Relaxed structures: F-43m TiPtSn(110) on Cc Cu2GeS3(010)

3 cells of TiPtSn(110) on 2 of Cu2GeS3(010), with [1-1-2] along [101]; the film is strained by −1.7% and −2.5% in the plane and +1.9% along its normal. The learned potential PET-MAD placed the film on the substrate, for up to three pairs of terminations. DFT then relaxed up to 6 Å on each side of the interface, with the rest of the substrate held and the rest of the film rigid, and the same atoms of each slab alone.

The interface (32 Cu, 16 Ge, 33 Pt, 48 S, 33 Sn and 33 Ti atoms), relaxed in r2SCAN+rVV10:
195
Lattice="-4.3048 6.0674 0 -8.4963 -6.0674 0 0 0 60.48" pbc="T T F"
S -10.55 -0.777 7.53
S -4.15 -0.777 7.53
S -8.415 -3.732 7.623
S -6.32 2.336 7.623
Ge -10.279 -2.809 8.211
Ge -8.184 3.259 8.211
Cu -12.375 0.239 8.318
Cu -5.974 0.239 8.318
Cu -9.631 -0.06 9.522
Cu -3.231 -0.06 9.522
Cu -7.413 -3.082 9.601
S -9.548 2.242 9.579
S -3.148 2.242 9.579
Cu -5.318 2.985 9.601
S -7.436 -0.78 9.672
S -5.34 5.287 9.672
S -8.486 -3.848 11.497
Cu -10.644 -3.025 11.481
Cu -4.243 -3.025 11.481
S -10.6 -0.742 11.48
S -4.199 -0.742 11.48
Ge -6.319 -0.128 11.45
S -6.39 2.219 11.497
Ge -4.224 5.94 11.45
S -7.449 -0.81 13.348
S -5.353 5.258 13.348
Ge -7.357 -3.15 13.403
Cu -9.601 -0.001 13.377
Cu -3.2 -0.001 13.377
S -9.55 2.277 13.369
S -3.15 2.277 13.369
Ge -5.261 2.917 13.403
S -8.473 -3.805 15.189
Cu -10.616 -3.036 15.242
Cu -12.768 -0.002 15.197
Cu -6.367 -0.002 15.197
S -6.377 2.263 15.189
Cu -8.52 3.032 15.242
S -10.626 -0.771 15.25
S -4.225 -0.771 15.25
Ge -9.51 -0.117 17.036
Ge -3.109 -0.117 17.036
Cu -7.448 -3.034 17.062
S -7.398 -0.757 17.07
S -9.601 2.224 17.091
S -3.2 2.224 17.091
Cu -5.352 3.033 17.062
S -5.302 5.311 17.07
S -10.649 -0.81 18.933
S -4.248 -0.81 18.933
S -8.446 -3.791 18.954
Ge -10.557 -3.15 18.988
Cu -6.4 -0.001 18.962
Cu 0 -0.001 18.962
S -6.35 2.277 18.954
Ge -8.462 2.917 18.988
Cu -7.415 -3.036 20.827
S -7.425 -0.771 20.835
Cu -9.568 -0.002 20.782
Cu -3.167 -0.002 20.782
S -9.578 2.263 20.774
S -3.177 2.263 20.774
Cu -5.32 3.032 20.827
S -5.329 5.297 20.835
Cu -4.248 -3.034 22.647
Ge -12.71 -0.117 22.621
Ge -6.309 -0.117 22.621
Cu -2.152 3.033 22.647
S -8.496 -3.843 22.676
S -10.598 -0.757 22.655
S -4.197 -0.757 22.655
S -6.401 2.224 22.676
S -7.449 -0.824 24.527
Cu -3.188 0.039 24.528
Cu -9.528 0.068 24.468
S -3.176 2.29 24.49
S -5.393 5.268 24.496
Ge -7.34 -3.168 24.609
S -9.514 2.308 24.61
Ge -5.3 2.907 24.608
Cu -10.566 -3.023 26.302
S -10.624 -0.767 26.264
S -4.248 -0.732 26.323
Cu -12.742 0.012 26.278
Cu -6.399 -0.053 26.412
S -6.439 2.231 26.408
S -8.418 -3.786 26.469
Cu -4.244 -2.969 26.542
S -3.017 2.104 28.112
Cu -5.034 2.989 28.053
S -5.306 5.18 28.071
S -7.657 -0.583 28.308
Ge -10.033 -0.375 28.322
Ge -3.255 -0.198 28.277
Cu -7.652 -2.856 28.433
S -5.109 -2.825 28.686
Sn -8.713 -4.254 30.341
Ti -4.556 -1.265 30.434
Ti -4.651 4.89 30.374
Ti -8.682 -1.402 30.531
Pt -10.923 0.079 30.486
Pt -6.671 0.228 30.52
Sn -4.556 1.826 30.458
Sn -8.848 1.724 30.584
Pt -2.414 0.238 30.772
Ti -6.682 -4.395 32.691
Pt -8.755 -2.836 32.703
Pt -4.551 -2.835 32.723
Sn -10.923 -1.303 32.714
Sn -6.641 -1.265 32.724
Ti -6.697 1.719 32.677
Ti -2.388 1.734 32.739
Pt -4.555 3.235 32.715
Sn -2.404 -1.344 32.798
Sn -8.77 -4.308 34.937
Ti -8.809 -1.32 34.934
Ti -4.544 -1.313 34.945
Pt -10.946 0.19 34.931
Pt -6.685 0.203 34.933
Sn -8.823 1.758 34.932
Sn -4.551 1.756 34.929
Ti -4.573 4.744 34.93
Pt -2.409 0.205 34.957
Ti -6.656 -4.353 37.153
Pt -8.798 -2.837 37.153
Pt -4.531 -2.837 37.153
Sn -10.935 -1.278 37.153
Sn -6.668 -1.278 37.153
Sn -2.401 -1.278 37.153
Ti -6.694 1.715 37.153
Ti -2.427 1.715 37.153
Pt -4.569 3.231 37.153
Sn -8.782 -4.311 39.379
Ti -8.809 -1.319 39.379
Ti -4.541 -1.319 39.379
Pt -10.951 0.197 39.379
Pt -6.684 0.197 39.379
Pt -2.416 0.197 39.379
Sn -8.82 1.756 39.379
Sn -4.553 1.756 39.379
Ti -4.579 4.748 39.379
Ti -6.656 -4.353 41.606
Pt -8.798 -2.837 41.606
Pt -4.531 -2.837 41.606
Sn -10.935 -1.278 41.606
Sn -6.668 -1.278 41.606
Sn -2.401 -1.278 41.606
Ti -6.694 1.715 41.606
Ti -2.427 1.715 41.606
Pt -4.569 3.231 41.606
Sn -8.782 -4.311 43.832
Ti -8.809 -1.319 43.832
Ti -4.541 -1.319 43.832
Pt -10.951 0.197 43.832
Pt -6.684 0.197 43.832
Pt -2.416 0.197 43.832
Sn -8.82 1.756 43.832
Sn -4.553 1.756 43.832
Ti -4.579 4.748 43.832
Ti -6.656 -4.353 46.059
Pt -8.798 -2.837 46.059
Pt -4.531 -2.837 46.059
Sn -10.935 -1.278 46.059
Sn -6.668 -1.278 46.059
Sn -2.401 -1.278 46.059
Ti -6.694 1.715 46.059
Ti -2.427 1.715 46.059
Pt -4.569 3.231 46.059
Sn -8.782 -4.309 48.28
Ti -8.809 -1.319 48.257
Ti -4.542 -1.319 48.257
Pt -10.949 0.202 48.272
Pt -6.682 0.202 48.272
Pt -2.415 0.202 48.272
Sn -8.82 1.758 48.28
Sn -4.553 1.758 48.28
Ti -4.58 4.748 48.257
Ti -6.657 -4.345 50.534
Pt -8.796 -2.833 50.493
Pt -4.528 -2.833 50.493
Sn -10.933 -1.302 50.454
Sn -6.666 -1.302 50.454
Sn -2.399 -1.302 50.454
Ti -6.695 1.723 50.534
Ti -2.428 1.723 50.534
Pt -4.566 3.235 50.493
Ti -8.808 -1.173 52.576
Ti -4.541 -1.173 52.576
Pt -10.948 0.297 52.574
Pt -6.681 0.297 52.574
Pt -2.414 0.297 52.574
Ti -4.578 4.895 52.576
Sn -8.781 -4.095 52.973
Sn -8.819 1.973 52.973
Sn -4.551 1.973 52.973

The strained slab of F-43m TiPtSn(110) alone (33 Pt, 33 Sn and 33 Ti atoms), relaxed in r2SCAN+rVV10:
99
Lattice="-4.3048 6.0674 0 -8.4963 -6.0674 0 0 0 35.84" pbc="T T F"
Sn -9.088 -4.175 6.504
Sn -9.126 1.893 6.504
Sn -4.859 1.893 6.504
Ti -9.117 -1.306 6.962
Ti -4.85 -1.306 6.962
Pt -11.255 0.185 6.964
Pt -6.988 0.185 6.964
Pt -2.721 0.185 6.964
Ti -4.888 4.762 6.962
Ti -6.973 -4.465 8.986
Pt -9.11 -2.923 9.013
Pt -4.843 -2.923 9.013
Ti -7.011 1.602 8.986
Ti -2.744 1.602 8.986
Pt -4.881 3.144 9.013
Sn -11.246 -1.402 9.073
Sn -6.979 -1.402 9.073
Sn -2.712 -1.402 9.073
Sn -9.095 -4.408 11.234
Sn -9.133 1.659 11.234
Sn -4.866 1.659 11.234
Ti -9.124 -1.422 11.258
Ti -4.857 -1.422 11.258
Pt -11.264 0.095 11.261
Pt -6.997 0.095 11.261
Pt -2.73 0.095 11.261
Ti -4.895 4.645 11.258
Ti -6.97 -4.458 13.466
Pt -9.112 -2.942 13.466
Pt -4.845 -2.942 13.466
Sn -11.249 -1.383 13.466
Sn -6.982 -1.383 13.466
Sn -2.715 -1.383 13.466
Ti -7.008 1.609 13.466
Ti -2.741 1.609 13.466
Pt -4.883 3.126 13.466
Sn -9.097 -4.417 15.692
Ti -9.123 -1.424 15.692
Ti -4.856 -1.424 15.692
Pt -11.265 0.092 15.692
Pt -6.998 0.092 15.692
Pt -2.731 0.092 15.692
Sn -9.134 1.651 15.692
Sn -4.867 1.651 15.692
Ti -4.893 4.643 15.692
Ti -6.97 -4.458 17.919
Pt -9.112 -2.942 17.919
Pt -4.845 -2.942 17.919
Sn -11.249 -1.383 17.919
Sn -6.982 -1.383 17.919
Sn -2.715 -1.383 17.919
Ti -7.008 1.609 17.919
Ti -2.741 1.609 17.919
Pt -4.883 3.126 17.919
Sn -9.097 -4.417 20.145
Ti -9.123 -1.424 20.145
Ti -4.856 -1.424 20.145
Pt -11.265 0.092 20.145
Pt -6.998 0.092 20.145
Pt -2.731 0.092 20.145
Sn -9.134 1.651 20.145
Sn -4.867 1.651 20.145
Ti -4.893 4.643 20.145
Ti -6.97 -4.458 22.372
Pt -9.112 -2.942 22.372
Pt -4.845 -2.942 22.372
Sn -11.249 -1.383 22.372
Sn -6.982 -1.383 22.372
Sn -2.715 -1.383 22.372
Ti -7.008 1.609 22.372
Ti -2.741 1.609 22.372
Pt -4.883 3.126 22.372
Sn -9.096 -4.414 24.593
Ti -9.124 -1.424 24.57
Ti -4.856 -1.424 24.57
Pt -11.263 0.097 24.585
Pt -6.996 0.097 24.585
Pt -2.729 0.097 24.585
Sn -9.134 1.653 24.593
Sn -4.867 1.653 24.593
Ti -4.894 4.643 24.57
Ti -6.971 -4.45 26.847
Pt -9.11 -2.938 26.807
Pt -4.843 -2.938 26.807
Sn -11.247 -1.407 26.767
Sn -6.98 -1.407 26.767
Sn -2.713 -1.407 26.767
Ti -7.009 1.618 26.847
Ti -2.742 1.618 26.847
Pt -4.88 3.129 26.807
Ti -9.122 -1.278 28.889
Ti -4.855 -1.278 28.889
Pt -11.262 0.192 28.887
Pt -6.995 0.192 28.887
Pt -2.728 0.192 28.887
Ti -4.893 4.79 28.889
Sn -9.095 -4.2 29.286
Sn -9.133 1.867 29.286
Sn -4.866 1.867 29.286
